Relaxed structures: Fm-3m NiSi2(111) on P63mc ZnO(0001)A

3 cells of NiSi2(111) on 4 of ZnO(0001)A, with [11-2] along [11-20]; the film is strained by −1.8% and −1.8% in the plane and +1.5% along its normal. The learned potential PET-MAD placed the film on the substrate, for up to three pairs of terminations. DFT then relaxed up to 6 Å on each side of the interface, with the rest of the substrate held and the rest of the film rigid, and the same atoms of each slab alone.

The strained slab of Fm-3m NiSi2(111) alone (12 Ni and 24 Si atoms), relaxed in r2SCAN+rVV10:
36
Lattice="6.4641 0 0 -3.232 5.5981 0 0 0 24" pbc="T T F"
Si 5.257 0.748 6.578
Si 2.025 2.614 6.578
Si -1.207 4.48 6.578
Ni 0.946 0.746 7.328
Ni 4.178 2.612 7.328
Ni 0.946 4.478 7.328
Si 3.101 0.746 8.059
Si -0.131 2.612 8.059
Si 3.101 4.478 8.059
Si 0.947 0.746 9.609
Si 4.179 2.612 9.609
Si 0.947 4.478 9.609
Ni 3.1 0.743 10.427
Ni -0.132 2.609 10.427
Ni 3.1 4.476 10.427
Si 5.254 0.743 11.228
Si 2.022 2.609 11.228
Si -1.21 4.475 11.228
Si 3.101 0.746 12.762
Si -0.131 2.612 12.762
Si 3.101 4.478 12.762
Ni 5.254 0.747 13.547
Ni 2.022 2.613 13.547
Ni -1.21 4.479 13.547
Si 0.946 0.746 14.374
Si 4.178 2.612 14.374
Si 0.946 4.478 14.374
Si 5.254 0.75 15.915
Si 2.022 2.616 15.915
Si -1.21 4.482 15.915
Ni 0.944 0.751 16.668
Ni 4.176 2.617 16.668
Ni 0.944 4.483 16.668
Si 3.1 0.752 17.456
Si -0.132 2.618 17.456
Si 3.1 4.484 17.456

The interface (12 Ni, 36 O, 24 Si and 36 Zn atoms), relaxed in r2SCAN+rVV10:
108
Lattice="6.4641 0 0 -3.232 5.5981 0 0 0 48" pbc="T T F"
O 1.612 0.902 6.528
O -0.032 3.749 6.533
O 3.259 3.75 6.531
Zn -1.618 4.667 7.037
Zn 0.236 2.005 7.109
Zn 2.99 2.005 7.106
Zn 1.613 4.393 7.099
O -0.012 1.861 9.049
O 3.242 1.861 9.045
O 1.615 4.678 9.042
O -1.617 4.666 9.086
Zn 1.615 0.912 9.685
Zn 4.846 0.931 9.688
Zn -0.019 3.743 9.684
Zn 3.249 3.742 9.683
O 1.616 0.933 11.655
O 4.848 0.933 11.655
O 0 3.732 11.655
O 3.232 3.732 11.655
Zn 0 1.866 12.28
Zn 3.232 1.866 12.28
Zn -1.616 4.665 12.28
Zn 1.616 4.665 12.28
O 0 1.866 14.255
O 3.232 1.866 14.255
O -1.616 4.665 14.255
O 1.616 4.665 14.255
Zn 1.616 0.933 14.881
Zn 4.848 0.933 14.881
Zn 0 3.732 14.881
Zn 3.232 3.732 14.881
O 1.616 0.933 16.856
O 4.848 0.933 16.856
O 0 3.732 16.856
O 3.232 3.732 16.856
Zn 0 1.866 17.482
Zn 3.232 1.866 17.482
Zn -1.616 4.665 17.482
Zn 1.616 4.665 17.482
O 0 1.866 19.457
O 3.232 1.866 19.457
O -1.616 4.665 19.457
O 1.616 4.665 19.457
Zn 1.616 0.933 20.083
Zn 4.848 0.933 20.083
Zn 0 3.732 20.083
Zn 3.232 3.732 20.083
O 1.616 0.933 22.058
O 4.848 0.933 22.058
O 0 3.732 22.058
O 3.232 3.732 22.058
Zn 0 1.866 22.684
Zn 3.232 1.866 22.684
Zn -1.616 4.665 22.684
Zn 1.616 4.665 22.684
O -1.621 4.596 24.625
O -0.003 1.842 24.674
O 3.236 1.849 24.674
O 1.615 4.674 24.665
Zn 1.62 0.861 25.208
Zn 4.845 0.923 25.335
Zn 0.006 3.726 25.279
Zn 3.22 3.728 25.295
O 1.628 0.697 27.15
O 0.011 3.712 27.242
O 3.203 3.723 27.264
O 4.846 0.941 27.363
Zn 0.109 1.807 27.771
Zn 3.13 1.821 27.807
Zn -1.618 4.524 28.001
Zn 1.595 4.601 28.026
O 1.59 2.426 29.052
Si 4.869 0.276 30.502
Si -1.592 4.042 30.471
Si 1.644 2.183 30.645
Ni 0.558 0.305 31.377
Ni 3.809 2.156 31.37
Ni 0.552 4.044 31.422
Si 2.717 0.295 32.041
Si -0.524 2.168 32.031
Si 2.734 4.036 32.038
Si 0.566 0.292 33.625
Si 3.796 2.155 33.619
Si 0.562 4.023 33.649
Ni 2.717 0.289 34.445
Ni -0.516 2.15 34.441
Ni 2.721 4.016 34.437
Si 4.872 0.283 35.218
Si 1.64 2.152 35.214
Si -1.593 4.016 35.218
Si 2.717 0.285 36.758
Si -0.515 2.151 36.758
Si 2.717 4.017 36.758
Ni 4.871 0.285 37.542
Ni 1.639 2.151 37.542
Ni -1.593 4.018 37.542
Si 0.563 0.285 38.37
Si 3.795 2.151 38.37
Si 0.563 4.017 38.37
Si 4.871 0.289 39.911
Si 1.638 2.155 39.911
Si -1.594 4.021 39.911
Ni 0.561 0.289 40.664
Ni 3.793 2.155 40.664
Ni 0.561 4.021 40.664
Si 2.716 0.29 41.451
Si -0.516 2.157 41.451
Si 2.716 4.023 41.451
